Relaxed point defects in AgAlZn6Te2S6 (Cm)

Each is one defect in a periodic cell, named by the atoms that it adds and removes. Nearby atoms may have rearranged, and its site needn't be the most stable one. Unless it was free, the lattice is the bulk crystal's, which may come from another functional.

One Te vacancy (Ag4Al4S24Te7Zn24, charge +1, atomic moments summing to 0.5 μB), loosely relaxed in r2SCAN:
63
Lattice="7.9514 -7.9894 -0.0611 -7.9514 -7.9894 0.0611 -7.8657 0 -11.0215" pbc="T T T"
Te -5.942 -7.988 -9.707
Te -9.842 -11.986 -9.621
S -5.985 -12.006 -9.578
S -2.045 -7.985 -9.577
Te -9.839 -3.985 -9.617
S -5.987 -3.963 -9.576
S -10.292 -7.981 -9.387
Zn -5.943 -10.085 -8.174
Zn -1.993 -9.874 -8.197
Zn -1.988 -6.099 -8.195
Zn -5.939 -5.891 -8.179
Zn -9.912 -9.876 -8.143
Zn -9.91 -6.097 -8.133
Zn -5.988 -13.493 -7.86
Zn -5.986 -2.474 -7.863
S -3.982 -13.987 -6.882
S -7.922 -9.984 -6.86
S -3.953 -10.001 -6.886
S 0.008 -9.948 -6.892
S -7.916 -5.992 -6.863
S -3.948 -5.976 -6.889
S 0.008 -6.025 -6.888
S -3.977 -1.99 -6.88
Zn -3.792 -11.978 -5.6
Zn -0.111 -12.008 -5.604
Zn -7.755 -7.987 -5.612
Zn -4.069 -7.988 -5.595
Zn 0.218 -7.988 -5.582
Zn 3.844 -7.987 -5.609
Zn -3.787 -4 -5.601
Zn -0.115 -3.967 -5.595
S -1.956 -12.022 -4.154
S -5.938 -7.988 -4.152
Te -1.906 -7.986 -4.165
Te -5.891 -11.981 -4.12
Te -9.851 -7.993 -4.114
S 2.023 -7.99 -4.137
Te -5.892 -3.997 -4.125
S -1.958 -3.967 -4.142
Zn -1.905 -13.867 -2.679
Zn -1.919 -10.17 -2.721
Zn 2.053 -9.859 -2.707
Zn -5.899 -9.817 -2.704
Zn -5.898 -6.162 -2.708
Zn 2.053 -6.124 -2.71
Zn -1.92 -5.821 -2.697
Zn -1.895 -2.12 -2.677
S -3.929 -9.869 -1.452
S 4.063 -9.803 -1.461
S 4.056 -6.171 -1.457
S 0.118 -13.857 -1.392
S 0.089 -10.199 -1.417
S -3.939 -6.11 -1.437
S 0.095 -5.775 -1.407
S 0.119 -2.108 -1.384
Al -2.992 -7.991 -0.606
Ag 7.516 -7.976 -0.332
Ag 3.747 -11.958 -0.229
Ag -0.457 -7.989 -0.15
Ag 3.747 -4.005 -0.228
Al 0.163 -12.01 -0.06
Al 4.115 -7.989 -0.09
Al 0.161 -3.961 -0.055

One Te vacancy (Ag4Al4S24Te7Zn24, charge -3, atomic moments summing to 0.5 μB), relaxed in r2SCAN:
63
Lattice="7.9514 -7.9894 -0.0611 -7.9514 -7.9894 0.0611 -7.8657 0 -11.0215" pbc="T T T"
Ag -14.422 -7.906 -10.46
Te -5.874 -7.989 -9.664
S -1.92 -7.988 -9.682
Te -9.876 -3.999 -9.652
Te -9.879 -11.977 -9.641
S -10.215 -8.002 -9.619
S -6.061 -12.144 -9.498
S -6.064 -3.816 -9.513
Zn -6.101 -14.593 -8.303
Zn -6.025 -1.274 -8.348
Zn -5.956 -10.198 -8.224
Zn -9.972 -9.826 -8.156
Zn -1.98 -9.831 -8.217
Zn -9.992 -6.157 -8.184
Zn -1.998 -6.152 -8.216
Zn -5.961 -5.766 -8.237
S -3.994 -14.017 -6.928
S -3.967 -10.001 -6.896
S -0.023 -9.97 -6.927
S -7.94 -9.944 -6.887
S -7.956 -6.024 -6.908
S -3.977 -5.962 -6.89
S -0.078 -5.985 -6.877
S -3.989 -1.94 -6.934
Zn -3.796 -12.037 -5.658
Zn -0.129 -11.975 -5.695
Zn 0.132 -7.993 -5.681
Zn 3.888 -7.981 -5.664
Zn -0.149 -3.979 -5.664
Zn -3.812 -3.917 -5.664
Zn -7.77 -7.977 -5.589
Zn -4.086 -7.987 -5.584
S -1.942 -12.059 -4.167
S 1.996 -7.996 -4.194
Te -5.911 -11.97 -4.142
Te -9.851 -7.976 -4.054
S -5.947 -7.99 -4.11
Te -1.916 -7.994 -4.118
Te -5.914 -4.02 -4.137
S -1.978 -3.93 -4.149
Zn -1.891 -10.215 -2.737
Zn 2.052 -9.851 -2.739
Zn 2.05 -6.145 -2.738
Zn -1.913 -5.784 -2.693
Zn -1.854 -13.842 -2.587
Zn -5.908 -9.833 -2.592
Zn -5.907 -6.159 -2.577
Zn -1.852 -2.122 -2.627
S -3.839 -9.891 -1.493
S -3.856 -6.132 -1.45
S 0.087 -10.202 -1.41
S 4.052 -9.825 -1.45
S 4.032 -6.168 -1.444
S 0.096 -5.796 -1.411
S 0.103 -13.972 -1.254
S 0.092 -2.038 -1.297
Ag 3.615 -12.008 -0.185
Ag 3.613 -3.975 -0.188
Al -4.202 -8.041 -0.114
Ag -0.36 -7.993 -0.133
Al 4.175 -7.997 -0.079
Al 0.197 -3.942 -0.051
Al 0.191 -12.052 -0.034
